Relaxed structures from a DFT study of an adlayer of Cp on Si-terminated C49-TiSi2(021) (axes a < c < b)

They can include metastable forms and reference structures, such as a clean host or a free molecule. Learned potentials proposed many of the starting structures, and made any amorphous part.

A slab (C25H25Si84Ti42), relaxed in rev-vdW-DF2 with the first 70 atoms held:
176
Lattice="14.5656 0 0 -6.4782 13.0456 0 0 0 27.5" pbc="T T F"
Si 7.088 1.365 6
Si 4.082 3.228 6
Si 1.076 5.092 6
Si -1.93 6.956 6
Si 9.629 8.819 6
Si 6.623 10.683 6
Si 3.616 12.547 6
Si 0.186 0.299 6.371
Si 11.745 2.163 6.371
Si 8.739 4.027 6.371
Si 5.732 5.89 6.371
Si 2.726 7.754 6.371
Si -0.28 9.618 6.371
Si -3.286 11.481 6.371
Ti 4.557 0.638 7.026
Ti 1.551 2.502 7.026
Ti -1.455 4.365 7.026
Ti 10.104 6.229 7.026
Ti 7.098 8.092 7.026
Ti 4.091 9.956 7.026
Ti 1.085 11.82 7.026
Ti 9.312 1.595 7.299
Ti 6.306 3.459 7.299
Ti 3.3 5.322 7.299
Ti 0.293 7.186 7.299
Ti -2.713 9.05 7.299
Ti 8.846 10.913 7.299
Ti 5.84 12.777 7.299
Si 2.124 0.07 7.954
Si -0.882 1.933 7.954
Si 10.677 3.797 7.954
Si 7.671 5.661 7.954
Si 4.665 7.524 7.954
Si 1.658 9.388 7.954
Si -1.348 11.252 7.954
Si 6.78 0.868 8.325
Si 3.774 2.732 8.325
Si 0.768 4.595 8.325
Si -2.238 6.459 8.325
Si 9.321 8.323 8.325
Si 6.315 10.186 8.325
Si 3.309 12.05 8.325
Si 10.971 0.914 9.162
Si 7.964 2.778 9.162
Si 4.958 4.641 9.162
Si 1.952 6.505 9.162
Si -1.054 8.369 9.162
Si -4.061 10.232 9.162
Si 7.499 12.096 9.162
Si 1.062 1.712 9.533
Si 12.621 3.576 9.533
Si 9.615 5.44 9.533
Si 6.608 7.303 9.533
Si 3.602 9.167 9.533
Si 0.596 11.031 9.533
Si -2.41 12.894 9.533
Ti 8.439 0.187 10.188
Ti 5.433 2.051 10.188
Ti 2.427 3.915 10.188
Ti -0.579 5.778 10.188
Ti -3.586 7.642 10.188
Ti 7.974 9.506 10.188
Ti 4.967 11.369 10.188
Ti 13.194 1.145 10.46
Ti 10.188 3.008 10.46
Ti 7.182 4.872 10.46
Ti 4.176 6.736 10.46
Ti 1.169 8.599 10.46
Ti -1.837 10.463 10.46
Ti -4.843 12.326 10.46
Si 3 1.468 11.133
Si -0.031 3.351 11.13
Si 8.546 7.048 11.136
Si -0.478 12.653 11.133
Si 11.541 5.195 11.198
Si 5.523 8.906 11.152
Si 2.538 10.782 11.153
Si 1.615 6.024 11.437
Si 10.653 0.427 11.482
Si 7.688 2.28 11.475
Si 4.668 4.134 11.463
Si -1.371 7.876 11.482
Si -4.356 9.734 11.467
Si 7.19 11.609 11.459
Si 0.281 0.458 12.285
Si 11.825 2.321 12.325
Si 8.84 4.2 12.326
Si 2.857 7.912 12.315
Si -0.191 9.763 12.311
Si -3.18 11.647 12.278
Si 5.796 5.996 12.416
Si 7.524 8.787 12.687
Si 4.925 1.249 12.848
Si 1.915 3.156 12.755
Si 1.492 12.448 12.847
Si -1.051 5.001 12.943
Si 4.54 10.512 12.938
Si 10.46 6.913 13.016
Ti 3.282 5.423 13.123
Ti 8.965 11.06 13.193
Ti 6.349 3.455 13.295
Ti 0.37 7.24 13.275
Ti -2.7 9.167 13.306
Ti 5.883 12.832 13.287
Ti 9.355 1.662 13.388
Ti -0.512 2.499 13.544
Ti 2.485 0.639 13.572
Ti 7.966 6.309 13.631
Ti 1.996 9.933 13.596
Ti -1.007 11.819 13.559
Ti 11.038 4.361 13.718
Ti 5.146 8.052 13.74
Si 6.657 10.498 14.196
Si 3.47 12.229 14.227
Si 6.906 1.086 14.255
Si 3.782 2.96 14.254
Si 1.051 4.774 14.304
Si -2.036 6.795 14.268
Si 9.343 8.726 14.288
Si 0.113 0.157 14.607
Si 11.724 1.934 14.624
Si 8.553 3.932 14.607
Si 2.644 7.531 14.607
Si -0.419 9.441 14.615
Si -3.343 11.412 14.71
Si 5.017 4.931 14.85
C 7.031 7.251 15.514
C 7.986 8.423 15.743
C 8.751 0.842 15.844
H 7.401 6.242 15.807
C 7.006 9.632 15.896
H -1.604 4.226 16.046
C 7.27 0.689 16.142
C 3.165 3.455 16.076
C 1.756 4.136 16.109
C 5.747 7.65 16.066
C 2.917 12.537 16.091
C -2.363 4.98 16.237
C -2.116 6.441 16.209
C 5.689 9.014 16.227
H 9.251 1.72 16.254
H 4.94 6.976 16.34
H 0.985 3.443 16.483
C 4.143 4.524 16.634
H -1.148 6.809 16.578
H 4.825 9.572 16.588
H 7.364 10.395 16.601
H 6.807 1.5 16.727
H 3.167 2.567 16.726
C 10.925 4.761 16.714
H 8.539 8.264 16.688
C 1.832 11.702 16.672
C 0.657 12.363 16.695
H 3.858 12.579 16.665
H 4.079 0.437 16.792
C -3.332 7.031 16.796
C -3.345 11.413 16.762
H 10.476 3.785 16.89
H -3.474 8.1 16.943
C 1.961 5.318 16.982
H 1.976 10.666 16.988
H -2.474 10.773 16.959
H -0.29 11.951 17.047
C -3.267 12.864 17.019
C 10.335 6.033 17.061
H 4.935 4.119 17.283
C 3.268 5.528 17.27
H 1.141 5.952 17.327
H 9.549 9.989 17.297
C -4.655 11.014 17.274
C 2.004 0.235 17.527
H 9.328 6.16 17.458
C -5.334 12.133 17.686
H 1.723 1.26 17.767
H 3.632 6.336 17.908
H 8.214 12.167 18.076

A slab (C25H25Si84Ti42), relaxed in rev-vdW-DF2 with the first 70 atoms held:
176
Lattice="14.5656 0 0 -6.4782 13.0456 0 0 0 27.5" pbc="T T F"
Si 7.088 1.365 6
Si 4.082 3.228 6
Si 1.076 5.092 6
Si -1.93 6.956 6
Si 9.629 8.819 6
Si 6.623 10.683 6
Si 3.616 12.547 6
Si 0.186 0.299 6.371
Si 11.745 2.163 6.371
Si 8.739 4.027 6.371
Si 5.732 5.89 6.371
Si 2.726 7.754 6.371
Si -0.28 9.618 6.371
Si -3.286 11.481 6.371
Ti 4.557 0.638 7.026
Ti 1.551 2.502 7.026
Ti -1.455 4.365 7.026
Ti 10.104 6.229 7.026
Ti 7.098 8.092 7.026
Ti 4.091 9.956 7.026
Ti 1.085 11.82 7.026
Ti 9.312 1.595 7.299
Ti 6.306 3.459 7.299
Ti 3.3 5.322 7.299
Ti 0.293 7.186 7.299
Ti -2.713 9.05 7.299
Ti 8.846 10.913 7.299
Ti 5.84 12.777 7.299
Si 2.124 0.07 7.954
Si -0.882 1.933 7.954
Si 10.677 3.797 7.954
Si 7.671 5.661 7.954
Si 4.665 7.524 7.954
Si 1.658 9.388 7.954
Si -1.348 11.252 7.954
Si 6.78 0.868 8.325
Si 3.774 2.732 8.325
Si 0.768 4.595 8.325
Si -2.238 6.459 8.325
Si 9.321 8.323 8.325
Si 6.315 10.186 8.325
Si 3.309 12.05 8.325
Si 10.971 0.914 9.162
Si 7.964 2.778 9.162
Si 4.958 4.641 9.162
Si 1.952 6.505 9.162
Si -1.054 8.369 9.162
Si -4.061 10.232 9.162
Si 7.499 12.096 9.162
Si 1.062 1.712 9.533
Si 12.621 3.576 9.533
Si 9.615 5.44 9.533
Si 6.608 7.303 9.533
Si 3.602 9.167 9.533
Si 0.596 11.031 9.533
Si -2.41 12.894 9.533
Ti 8.439 0.187 10.188
Ti 5.433 2.051 10.188
Ti 2.427 3.915 10.188
Ti -0.579 5.778 10.188
Ti -3.586 7.642 10.188
Ti 7.974 9.506 10.188
Ti 4.967 11.369 10.188
Ti 13.194 1.145 10.46
Ti 10.188 3.008 10.46
Ti 7.182 4.872 10.46
Ti 4.176 6.736 10.46
Ti 1.169 8.599 10.46
Ti -1.837 10.463 10.46
Ti -4.843 12.326 10.46
Si 2.982 1.466 11.132
Si 11.538 5.205 11.143
Si 5.544 8.922 11.143
Si 2.527 10.792 11.146
Si -0.021 3.328 11.162
Si 8.538 7.059 11.183
Si -0.46 12.642 11.153
Si 7.203 11.588 11.445
Si 10.633 0.426 11.456
Si 7.656 2.291 11.485
Si 4.632 4.109 11.496
Si 1.629 6.007 11.476
Si -1.369 7.85 11.502
Si -4.347 9.741 11.478
Si 0.276 0.441 12.327
Si 11.839 2.333 12.296
Si 8.827 4.202 12.321
Si 5.819 6.023 12.319
Si 2.803 7.894 12.306
Si -0.173 9.768 12.305
Si -3.172 11.644 12.333
Si 4.923 1.279 12.809
Si 4.514 10.623 12.809
Si 1.946 3.124 12.855
Si -1.072 5.01 12.861
Si 10.52 6.886 12.91
Si 7.501 8.742 12.916
Si 1.543 12.451 12.925
Ti 5.899 12.895 13.092
Ti 8.901 11.01 13.239
Ti 9.369 1.669 13.308
Ti 6.329 3.528 13.327
Ti 3.328 5.385 13.268
Ti 0.33 7.271 13.307
Ti -2.617 9.132 13.293
Ti 2.438 0.654 13.635
Ti 11.055 4.389 13.624
Ti 5.008 8.114 13.565
Ti 2.026 9.978 13.592
Ti -0.934 11.828 13.606
Ti -0.513 2.462 13.66
Ti 8.016 6.263 13.708
Si 6.882 1.103 14.21
Si 0.914 4.831 14.221
Si 6.459 10.546 14.222
Si 3.838 2.845 14.319
Si 9.539 8.655 14.261
Si 3.68 12.296 14.319
Si -2.121 6.603 14.352
Si 11.631 1.945 14.603
Si 8.662 3.871 14.62
Si 5.561 5.74 14.617
Si 2.632 7.644 14.626
Si -3.376 11.325 14.643
Si 14.484 0.033 14.731
Si -0.308 9.521 14.737
H -0.461 12.24 15.81
C 6.384 0.248 15.938
H 7.003 7.899 16.009
C 5.98 11.166 15.999
C 4.549 11.808 16.114
H -1.038 3.054 16.237
C 0.68 4.545 16.167
C 8.016 7.555 16.198
C 9.209 8.438 16.195
C 0.019 3.248 16.437
H 0.098 5.446 16.411
C 6.974 12.302 16.388
H 2.104 12.89 16.367
H 4.416 1.243 16.462
C 7.691 0.407 16.625
H 9.081 9.47 16.556
H 3.834 11.121 16.594
C 5.481 1.163 16.665
C 8.386 6.323 16.71
H 6.05 10.353 16.745
C 2.008 4.42 16.788
H 2.771 5.197 16.772
C 10.265 7.628 16.824
C -0.361 9.343 16.772
C 11.277 0 16.898
H 7.713 5.485 16.883
H -3.283 7.977 16.989
H -1.314 9.845 16.994
H 7.822 11.94 16.995
C 12.603 0.25 17.062
C 0.909 2.44 17.105
C 9.777 6.378 17.091
H -0.964 7.181 17.062
H 1.096 11.063 17.092
C -0.19 7.941 17.164
C 0.902 9.997 17.166
H 10.481 0.632 17.295
C 2.133 3.161 17.318
H 0.737 1.412 17.423
H 10.347 5.54 17.49
H 12.992 1.111 17.608
C 7.575 1.396 17.566
C 6.21 1.856 17.596
C 1.086 7.764 17.641
C 1.763 9.038 17.637
H 3.016 2.762 17.815
H 1.516 6.827 17.988
H 2.79 9.203 17.965
H 8.381 1.782 18.189
H 5.825 2.632 18.257

A slab (C25H25Si84Ti42), relaxed in rev-vdW-DF2 with the first 70 atoms held:
176
Lattice="14.5656 0 0 -6.4782 13.0456 0 0 0 27.5" pbc="T T F"
Si 7.088 1.365 6
Si 4.082 3.228 6
Si 1.076 5.092 6
Si -1.93 6.956 6
Si 9.629 8.819 6
Si 6.623 10.683 6
Si 3.616 12.547 6
Si 0.186 0.299 6.371
Si 11.745 2.163 6.371
Si 8.739 4.027 6.371
Si 5.732 5.89 6.371
Si 2.726 7.754 6.371
Si -0.28 9.618 6.371
Si -3.286 11.481 6.371
Ti 4.557 0.638 7.026
Ti 1.551 2.502 7.026
Ti -1.455 4.365 7.026
Ti 10.104 6.229 7.026
Ti 7.098 8.092 7.026
Ti 4.091 9.956 7.026
Ti 1.085 11.82 7.026
Ti 9.312 1.595 7.299
Ti 6.306 3.459 7.299
Ti 3.3 5.322 7.299
Ti 0.293 7.186 7.299
Ti -2.713 9.05 7.299
Ti 8.846 10.913 7.299
Ti 5.84 12.777 7.299
Si 2.124 0.07 7.954
Si -0.882 1.933 7.954
Si 10.677 3.797 7.954
Si 7.671 5.661 7.954
Si 4.665 7.524 7.954
Si 1.658 9.388 7.954
Si -1.348 11.252 7.954
Si 6.78 0.868 8.325
Si 3.774 2.732 8.325
Si 0.768 4.595 8.325
Si -2.238 6.459 8.325
Si 9.321 8.323 8.325
Si 6.315 10.186 8.325
Si 3.309 12.05 8.325
Si 10.971 0.914 9.162
Si 7.964 2.778 9.162
Si 4.958 4.641 9.162
Si 1.952 6.505 9.162
Si -1.054 8.369 9.162
Si -4.061 10.232 9.162
Si 7.499 12.096 9.162
Si 1.062 1.712 9.533
Si 12.621 3.576 9.533
Si 9.615 5.44 9.533
Si 6.608 7.303 9.533
Si 3.602 9.167 9.533
Si 0.596 11.031 9.533
Si -2.41 12.894 9.533
Ti 8.439 0.187 10.188
Ti 5.433 2.051 10.188
Ti 2.427 3.915 10.188
Ti -0.579 5.778 10.188
Ti -3.586 7.642 10.188
Ti 7.974 9.506 10.188
Ti 4.967 11.369 10.188
Ti 13.194 1.145 10.46
Ti 10.188 3.008 10.46
Ti 7.182 4.872 10.46
Ti 4.176 6.736 10.46
Ti 1.169 8.599 10.46
Ti -1.837 10.463 10.46
Ti -4.843 12.326 10.46
Si 2.995 1.475 11.143
Si -0.486 12.661 11.137
Si -0.02 3.335 11.194
Si 11.542 5.183 11.152
Si 8.52 7.058 11.153
Si 5.528 8.925 11.209
Si 2.548 10.785 11.156
Si 10.687 0.396 11.449
Si 7.627 2.274 11.45
Si 4.636 4.12 11.477
Si 1.646 6.019 11.475
Si -1.354 7.868 11.459
Si -4.373 9.755 11.463
Si 7.201 11.614 11.482
Si 0.291 0.476 12.326
Si 11.856 2.329 12.31
Si 8.797 4.154 12.326
Si 5.833 6.038 12.328
Si 2.841 7.916 12.312
Si -0.173 9.785 12.292
Si -3.188 11.655 12.285
Si 10.504 6.915 12.749
Si 1.516 12.465 12.805
Si 4.94 1.291 12.874
Si 1.961 3.15 12.884
Si -1.115 5.023 13.026
Si 7.553 8.704 12.994
Si 4.468 10.634 13.034
Ti 9.387 1.678 13.09
Ti -2.624 9.197 13.16
Ti 6.327 3.507 13.252
Ti 3.362 5.392 13.255
Ti 0.31 7.291 13.289
Ti 8.939 10.992 13.287
Ti 5.877 12.89 13.29
Ti 2.514 0.627 13.607
Ti 1.996 9.974 13.591
Ti -1.005 11.846 13.558
Ti -0.532 2.499 13.718
Ti 10.939 4.38 13.689
Ti 8.072 6.152 13.726
Ti 5.023 8.08 13.731
Si 6.992 1.09 14.201
Si 0.963 4.913 14.254
Si -2.154 6.873 14.288
Si 9.686 8.643 14.319
Si 6.531 10.525 14.265
Si 3.891 2.869 14.367
Si 3.373 12.49 14.363
Si 0.112 0.064 14.624
Si 11.545 1.956 14.602
Si 5.622 5.623 14.609
Si 2.558 7.58 14.597
Si -0.409 9.499 14.612
Si -3.343 11.34 14.719
Si 8.497 3.486 14.755
C 9.472 5.132 15.718
C 10.957 5.278 15.678
C 8.862 6.51 15.721
H 1.223 2.263 15.944
C -3.23 6.736 15.886
C 9.989 7.537 15.89
C 7.721 0.911 15.993
H 6.782 7.875 15.99
C 2.488 13.007 16.136
C 0.584 3.091 16.238
C 1.006 4.51 16.187
H 11.526 4.538 16.247
C 6.049 8.65 16.181
C 6.359 10.1 16.175
C 8.231 2.321 16.401
H 2.056 4.725 16.441
H 8.06 6.597 16.465
H 9.148 4.571 16.613
H 7.332 10.411 16.581
H 2.213 12.047 16.598
H 6.949 0.578 16.709
C 4.77 8.478 16.676
H -2.652 6.93 16.806
H 9.909 8.108 16.828
C 5.17 10.726 16.767
C -3.398 11.204 16.757
H 4.298 0.077 16.928
C -0.613 3.017 16.922
H 4.293 7.518 16.862
H -2.632 10.44 16.948
H 5.081 11.796 16.919
C 9.899 0.769 16.971
H 7.482 2.893 16.977
C -0.017 5.231 16.958
C 4.231 9.77 17.034
C 9.483 2.048 17.13
H 13.396 2.102 17.128
H -0.006 6.306 17.134
C -3.125 12.613 17.107
H 9.286 10.011 17.166
C -4.772 10.972 17.212
H 10.816 0.382 17.416
C -0.964 4.338 17.385
H 3.232 9.937 17.436
C 2.206 0.126 17.61
H 10.034 2.8 17.701
C -5.294 12.153 17.677
H 2.08 1.166 17.908
H -1.841 4.579 17.984
H 8.258 12.305 18.052

A slab (C25H25Si84Ti42), relaxed in rev-vdW-DF2 with the first 70 atoms held:
176
Lattice="14.5656 0 0 -6.4782 13.0456 0 0 0 27.5" pbc="T T F"
Si 7.088 1.365 6
Si 4.082 3.228 6
Si 1.076 5.092 6
Si -1.93 6.956 6
Si 9.629 8.819 6
Si 6.623 10.683 6
Si 3.616 12.547 6
Si 0.186 0.299 6.371
Si 11.745 2.163 6.371
Si 8.739 4.027 6.371
Si 5.732 5.89 6.371
Si 2.726 7.754 6.371
Si -0.28 9.618 6.371
Si -3.286 11.481 6.371
Ti 4.557 0.638 7.026
Ti 1.551 2.502 7.026
Ti -1.455 4.365 7.026
Ti 10.104 6.229 7.026
Ti 7.098 8.092 7.026
Ti 4.091 9.956 7.026
Ti 1.085 11.82 7.026
Ti 9.312 1.595 7.299
Ti 6.306 3.459 7.299
Ti 3.3 5.322 7.299
Ti 0.293 7.186 7.299
Ti -2.713 9.05 7.299
Ti 8.846 10.913 7.299
Ti 5.84 12.777 7.299
Si 2.124 0.07 7.954
Si -0.882 1.933 7.954
Si 10.677 3.797 7.954
Si 7.671 5.661 7.954
Si 4.665 7.524 7.954
Si 1.658 9.388 7.954
Si -1.348 11.252 7.954
Si 6.78 0.868 8.325
Si 3.774 2.732 8.325
Si 0.768 4.595 8.325
Si -2.238 6.459 8.325
Si 9.321 8.323 8.325
Si 6.315 10.186 8.325
Si 3.309 12.05 8.325
Si 10.971 0.914 9.162
Si 7.964 2.778 9.162
Si 4.958 4.641 9.162
Si 1.952 6.505 9.162
Si -1.054 8.369 9.162
Si -4.061 10.232 9.162
Si 7.499 12.096 9.162
Si 1.062 1.712 9.533
Si 12.621 3.576 9.533
Si 9.615 5.44 9.533
Si 6.608 7.303 9.533
Si 3.602 9.167 9.533
Si 0.596 11.031 9.533
Si -2.41 12.894 9.533
Ti 8.439 0.187 10.188
Ti 5.433 2.051 10.188
Ti 2.427 3.915 10.188
Ti -0.579 5.778 10.188
Ti -3.586 7.642 10.188
Ti 7.974 9.506 10.188
Ti 4.967 11.369 10.188
Ti 13.194 1.145 10.46
Ti 10.188 3.008 10.46
Ti 7.182 4.872 10.46
Ti 4.176 6.736 10.46
Ti 1.169 8.599 10.46
Ti -1.837 10.463 10.46
Ti -4.843 12.326 10.46
Si 2.995 1.473 11.142
Si -0.485 12.66 11.143
Si -0.021 3.338 11.193
Si 11.542 5.184 11.154
Si 8.522 7.056 11.15
Si 5.528 8.926 11.207
Si 2.549 10.785 11.158
Si 10.685 0.395 11.449
Si 7.626 2.275 11.453
Si 4.635 4.12 11.479
Si 1.648 6.016 11.474
Si -1.352 7.867 11.458
Si -4.367 9.752 11.459
Si 7.195 11.612 11.479
Si 0.285 0.476 12.321
Si 11.853 2.328 12.309
Si 8.798 4.154 12.331
Si 5.832 6.039 12.327
Si 2.841 7.914 12.312
Si -0.172 9.788 12.288
Si -3.185 11.65 12.29
Si 10.508 6.917 12.749
Si 1.51 12.464 12.81
Si 4.938 1.291 12.866
Si 1.96 3.149 12.879
Si -1.116 5.026 13.029
Si 7.559 8.7 12.975
Ti 9.387 1.677 13.093
Si 4.468 10.637 13.062
Ti -2.619 9.199 13.157
Ti 6.324 3.509 13.26
Ti 3.362 5.391 13.259
Ti 0.315 7.284 13.284
Ti 8.944 10.992 13.266
Ti 5.871 12.884 13.293
Ti 2.506 0.625 13.604
Ti 1.994 9.97 13.591
Ti -1.004 11.853 13.58
Ti -0.536 2.501 13.708
Ti 10.943 4.384 13.694
Ti 8.07 6.157 13.725
Ti 5.024 8.09 13.721
Si 6.99 1.093 14.21
Si 0.962 4.902 14.255
Si -2.15 6.882 14.296
Si 9.681 8.655 14.308
Si 6.555 10.503 14.257
Si 3.883 2.849 14.371
Si 3.369 12.485 14.363
Si 0.094 0.062 14.608
Si 11.547 1.96 14.604
Si 5.62 5.634 14.61
Si 2.565 7.583 14.6
Si -0.406 9.477 14.6
Si -3.337 11.353 14.726
Si 8.5 3.493 14.761
C 9.463 5.159 15.726
C 10.947 5.305 15.678
C 8.855 6.537 15.718
C -3.237 6.763 15.892
C 9.982 7.567 15.887
C 7.732 0.916 15.992
H 1.226 2.245 15.976
H 6.561 7.783 16.027
C 2.48 12.993 16.133
C 1.014 4.497 16.188
H 11.519 4.563 16.244
C 5.982 8.674 16.242
C 6.525 10.051 16.181
C 0.588 3.079 16.258
C 8.264 2.316 16.403
H 2.064 4.712 16.439
H 8.043 6.638 16.449
H 7.57 10.196 16.489
H 9.137 4.599 16.621
H 2.188 12.032 16.581
H 6.957 0.591 16.705
C -3.154 11.096 16.743
H -2.663 6.952 16.815
H 9.888 8.151 16.819
C 4.726 8.728 16.815
C 5.503 10.879 16.831
H -0.901 11.426 16.793
C -0.611 3.018 16.938
C -0.009 5.23 16.948
H -3.2 10.013 16.904
C 9.904 0.73 16.974
H 7.528 2.889 16.996
H 4.089 7.872 17.023
C -1.895 11.828 16.989
H 5.608 11.953 16.959
C 9.518 2.02 17.125
H 0.004 6.308 17.108
H 13.394 2.108 17.152
C 4.43 10.094 17.168
H -5.268 11.742 17.255
C -4.205 11.98 17.254
H 10.806 0.311 17.418
C -0.96 4.345 17.383
C 4.27 0.028 17.479
C 2.844 0.125 17.638
H 3.501 10.433 17.625
H 4.974 0.83 17.698
H 10.083 2.763 17.695
H 2.31 1.005 17.993
H -1.838 4.597 17.976

A slab (C30H30Si84Ti42), relaxed in rev-vdW-DF2 with the first 70 atoms held:
186
Lattice="14.5656 0 0 -6.4782 13.0456 0 0 0 27.5" pbc="T T F"
Si 7.088 1.365 6
Si 4.082 3.228 6
Si 1.076 5.092 6
Si -1.93 6.956 6
Si 9.629 8.819 6
Si 6.623 10.683 6
Si 3.616 12.547 6
Si 0.186 0.299 6.371
Si 11.745 2.163 6.371
Si 8.739 4.027 6.371
Si 5.732 5.89 6.371
Si 2.726 7.754 6.371
Si -0.28 9.618 6.371
Si -3.286 11.481 6.371
Ti 4.557 0.638 7.026
Ti 1.551 2.502 7.026
Ti -1.455 4.365 7.026
Ti 10.104 6.229 7.026
Ti 7.098 8.092 7.026
Ti 4.091 9.956 7.026
Ti 1.085 11.82 7.026
Ti 9.312 1.595 7.299
Ti 6.306 3.459 7.299
Ti 3.3 5.322 7.299
Ti 0.293 7.186 7.299
Ti -2.713 9.05 7.299
Ti 8.846 10.913 7.299
Ti 5.84 12.777 7.299
Si 2.124 0.07 7.954
Si -0.882 1.933 7.954
Si 10.677 3.797 7.954
Si 7.671 5.661 7.954
Si 4.665 7.524 7.954
Si 1.658 9.388 7.954
Si -1.348 11.252 7.954
Si 6.78 0.868 8.325
Si 3.774 2.732 8.325
Si 0.768 4.595 8.325
Si -2.238 6.459 8.325
Si 9.321 8.323 8.325
Si 6.315 10.186 8.325
Si 3.309 12.05 8.325
Si 10.971 0.914 9.162
Si 7.964 2.778 9.162
Si 4.958 4.641 9.162
Si 1.952 6.505 9.162
Si -1.054 8.369 9.162
Si -4.061 10.232 9.162
Si 7.499 12.096 9.162
Si 1.062 1.712 9.533
Si 12.621 3.576 9.533
Si 9.615 5.44 9.533
Si 6.608 7.303 9.533
Si 3.602 9.167 9.533
Si 0.596 11.031 9.533
Si -2.41 12.894 9.533
Ti 8.439 0.187 10.188
Ti 5.433 2.051 10.188
Ti 2.427 3.915 10.188
Ti -0.579 5.778 10.188
Ti -3.586 7.642 10.188
Ti 7.974 9.506 10.188
Ti 4.967 11.369 10.188
Ti 13.194 1.145 10.46
Ti 10.188 3.008 10.46
Ti 7.182 4.872 10.46
Ti 4.176 6.736 10.46
Ti 1.169 8.599 10.46
Ti -1.837 10.463 10.46
Ti -4.843 12.326 10.46
Si 3 1.479 11.146
Si 8.52 7.054 11.15
Si -0.487 12.664 11.138
Si -0.026 3.336 11.188
Si 11.543 5.182 11.153
Si 5.53 8.916 11.202
Si 2.548 10.782 11.155
Si 10.689 0.396 11.45
Si 7.629 2.274 11.45
Si 4.637 4.123 11.478
Si 1.647 6.019 11.475
Si -1.356 7.868 11.462
Si -4.368 9.754 11.465
Si 7.203 11.614 11.482
Si 0.293 0.475 12.329
Si 11.856 2.332 12.303
Si 8.798 4.156 12.329
Si 2.84 7.906 12.324
Si -0.172 9.785 12.293
Si -3.185 11.661 12.284
Si 5.818 6.015 12.355
Si 10.499 6.91 12.75
Si 1.51 12.468 12.802
Si 4.95 1.293 12.899
Si 1.934 3.15 12.86
Si -1.12 5.027 13.029
Si 7.548 8.703 12.984
Si 4.477 10.622 13.044
Ti 9.389 1.682 13.089
Ti 6.332 3.502 13.237
Ti -2.62 9.2 13.17
Ti 3.364 5.374 13.259
Ti 0.31 7.294 13.291
Ti 8.95 10.995 13.282
Ti 5.877 12.882 13.296
Ti 2.518 0.644 13.608
Ti 2.001 9.965 13.594
Ti -0.999 11.851 13.557
Ti -0.541 2.495 13.716
Ti 10.932 4.387 13.692
Ti 8.03 6.175 13.688
Ti 5.035 8.041 13.718
Si 7.01 1.098 14.221
Si 0.962 4.923 14.245
Si 3.866 2.92 14.315
Si -2.171 6.866 14.294
Si 9.67 8.63 14.295
Si 6.555 10.511 14.262
Si 3.377 12.466 14.33
Si 0.125 0.055 14.626
Si 11.544 1.964 14.596
Si 2.574 7.551 14.615
Si -0.401 9.504 14.614
Si -3.335 11.352 14.716
Si 8.459 3.509 14.773
Si 5.606 5.594 14.787
C 9.396 5.174 15.722
C 10.888 5.288 15.683
C 8.813 6.564 15.7
H 1.148 2.261 15.945
C -3.269 6.738 15.888
C 9.965 7.562 15.88
H 5.814 7.868 15.923
C 7.789 0.906 16.005
C 2.538 12.976 16.11
C 0.519 3.099 16.234
C 0.955 4.513 16.163
C 6.518 10.018 16.181
H 11.435 4.542 16.268
C 5.569 8.891 16.254
C 8.344 2.303 16.404
H 2.003 4.717 16.435
H 7.988 6.713 16.41
H 7.583 9.817 16.366
H 5.655 2.792 16.585
H 9.059 4.638 16.631
H 2.26 12.022 16.582
H 7.028 0.582 16.736
H 4.208 0.297 16.802
C 5.562 5.067 16.761
H -2.696 6.926 16.812
H 9.889 8.137 16.815
C -3.323 11.319 16.755
C 10.012 0.716 16.889
C -0.67 3.045 16.934
C -0.057 5.254 16.928
H -2.484 10.634 16.946
C 9.639 2.009 17.048
C 5.154 3.663 16.998
H 6.621 5.276 17.003
C 4.463 9.302 16.964
C 5.891 11.085 16.967
H 7.658 2.859 17.066
H -0.032 6.331 17.09
H 3.561 8.719 17.145
H 6.34 12.064 17.122
C -3.155 12.758 17.05
H 13.333 2.139 17.161
H 10.947 0.297 17.258
H 9.5 9.983 17.318
C -4.644 10.984 17.297
C -1.007 4.375 17.38
C 4.669 10.648 17.413
C 2.163 0.181 17.613
H 10.234 2.758 17.577
C 4.602 5.852 17.576
H 4.65 6.927 17.709
C 4.055 3.643 17.814
C -5.236 12.126 17.771
H 1.953 1.211 17.895
H -1.875 4.633 17.986
H 3.958 11.217 18.009
H 3.522 2.752 18.142
C 3.712 5.003 18.17
H 8.339 12.196 18.217
H 2.886 5.292 18.82
